Relaxed point defects in CoSbGa2Ni12 (P4/mmm)

Each is one defect in a periodic cell, named by the atoms that it adds and removes. Nearby atoms may have rearranged, and its site needn't be the most stable one. Unless it was free, the lattice is the bulk crystal's, which may come from another functional.

One interstitial H atom (Co8Ga16HNi96Sb8, net moment 0.5 μB), relaxed in r2SCAN with the lattice free:
129
Lattice="0 7.1514 0 7.1514 7.1514 0 -17.8784 -17.8784 -28.4164" pbc="T T T"
Ni -16.101 -14.302 -26.739
Ni -14.313 -12.514 -26.738
Ni -16.101 -10.726 -26.739
Ni -12.525 -10.726 -26.738
Ni -14.313 -8.938 -26.739
Ni -10.737 -8.938 -26.739
Ni -12.525 -7.151 -26.738
Ni -10.737 -5.363 -26.738
Ga -14.313 -14.302 -24.986
Ni -12.525 -12.514 -24.969
Ga -14.313 -10.726 -24.986
Ga -10.737 -10.726 -24.986
Ni -12.525 -8.938 -24.969
Ni -8.949 -8.938 -24.968
Ga -10.737 -7.151 -24.986
Ni -8.949 -5.363 -24.969
Ni -14.313 -12.514 -23.231
Ni -12.525 -10.726 -23.231
Ni -14.313 -8.938 -23.231
Ni -10.737 -8.938 -23.231
Ni -12.525 -7.151 -23.231
Ni -8.949 -7.151 -23.231
Ni -10.737 -5.363 -23.231
Ni -8.949 -3.575 -23.231
Ni -12.525 -12.514 -21.327
Sb -10.737 -10.726 -21.327
Ni -12.525 -8.938 -21.328
Ni -8.949 -8.938 -21.327
Sb -10.737 -7.151 -21.327
Sb -7.162 -7.151 -21.327
Ni -8.949 -5.363 -21.328
Sb -7.162 -3.575 -21.327
Ni -10.737 -8.938 -19.424
Ni -8.949 -7.151 -19.424
Ni -10.737 -5.363 -19.424
Ni -7.162 -5.363 -19.424
Ni -8.949 -3.575 -19.424
Ni -5.374 -3.575 -19.424
Ni -7.162 -1.787 -19.424
Ni -5.374 0.001 -19.424
Ga -10.737 -10.726 -17.669
Ni -8.949 -8.938 -17.686
Ga -10.737 -7.151 -17.669
Ga -7.162 -7.151 -17.669
Ni -8.949 -5.363 -17.686
Ni -5.374 -5.363 -17.686
Ga -7.162 -3.575 -17.669
Ni -5.374 -1.787 -17.686
Ni -8.949 -7.151 -15.916
Ni -7.162 -5.363 -15.916
Ni -8.949 -3.575 -15.916
Ni -5.374 -3.575 -15.916
Ni -7.162 -1.787 -15.916
Ni -3.586 -1.787 -15.916
Ni -5.374 0.001 -15.916
Ni -3.586 1.789 -15.916
Ni -8.949 -8.938 -14.229
Co -7.162 -7.151 -14.23
Ni -8.949 -5.363 -14.229
Ni -5.374 -5.363 -14.229
Co -7.162 -3.575 -14.23
Co -3.586 -3.575 -14.23
Ni -5.374 -1.787 -14.229
Co -3.586 0.001 -14.23
Ni -7.161 -5.363 -12.543
Ni -5.374 -3.575 -12.543
Ni -7.161 -1.787 -12.543
Ni -3.586 -1.787 -12.543
Ni -5.374 0.001 -12.543
Ni -1.798 0.001 -12.543
Ni -3.586 1.789 -12.543
Ni -1.798 3.576 -12.543
Ni -5.374 -5.363 -10.77
Ga -3.587 -3.576 -10.792
Ni -5.374 -1.787 -10.772
Ni -1.798 -1.787 -10.775
Ga -3.587 0.002 -10.792
Ga -0.009 0.002 -10.792
Ni -1.798 1.789 -10.772
Ga -0.009 3.576 -10.792
Ni -5.374 -3.574 -9.03
Ni -3.586 -1.787 -9.037
Ni -5.374 0 -9.03
Ni -1.798 0.001 -9.037
Ni -3.585 1.789 -9.03
Ni -0.011 1.789 -9.03
Ni -1.798 3.576 -9.037
Ni -0.01 5.364 -9.037
Sb -3.577 -3.566 -7.137
Ni -1.798 -1.787 -7.128
Sb -3.577 -0.008 -7.137
Sb -0.019 -0.008 -7.137
Ni -1.798 1.789 -7.124
Ni 1.778 1.789 -7.142
Sb -0.019 3.585 -7.137
Ni 1.778 5.364 -7.124
Ni -1.798 -0.004 -5.217
Ni -0.036 1.789 -5.223
H 1.778 1.789 -5.231
Ni -1.798 3.581 -5.217
Ni 1.778 3.602 -5.223
Ni -0.015 5.364 -5.217
Ni 3.57 5.364 -5.217
Ni 1.778 7.126 -5.223
Ni 3.591 8.94 -5.223
Ni -1.798 -1.787 -3.468
Ni -1.798 1.789 -3.467
Ni 1.778 5.364 -3.467
Ga -0.016 -0.005 -3.446
Ni 1.778 1.789 -3.444
Ga -0.016 3.582 -3.446
Ga 3.571 3.582 -3.446
Ga 3.571 7.147 -3.446
Ni -0.014 1.789 -1.693
Ni 1.778 3.58 -1.693
Ni -0.011 5.364 -1.692
Ni 3.567 5.364 -1.692
Ni 1.778 7.149 -1.693
Ni 5.353 7.151 -1.692
Ni 3.569 8.94 -1.693
Ni 5.353 10.729 -1.692
Ni 1.778 1.789 -0.013
Co 3.565 3.576 -0.008
Ni 1.778 5.364 -0.011
Ni 5.353 5.364 -0.009
Co 3.565 7.152 -0.008
Co 7.141 7.152 -0.008
Ni 5.353 8.94 -0.011
Co 7.141 10.728 -0.008
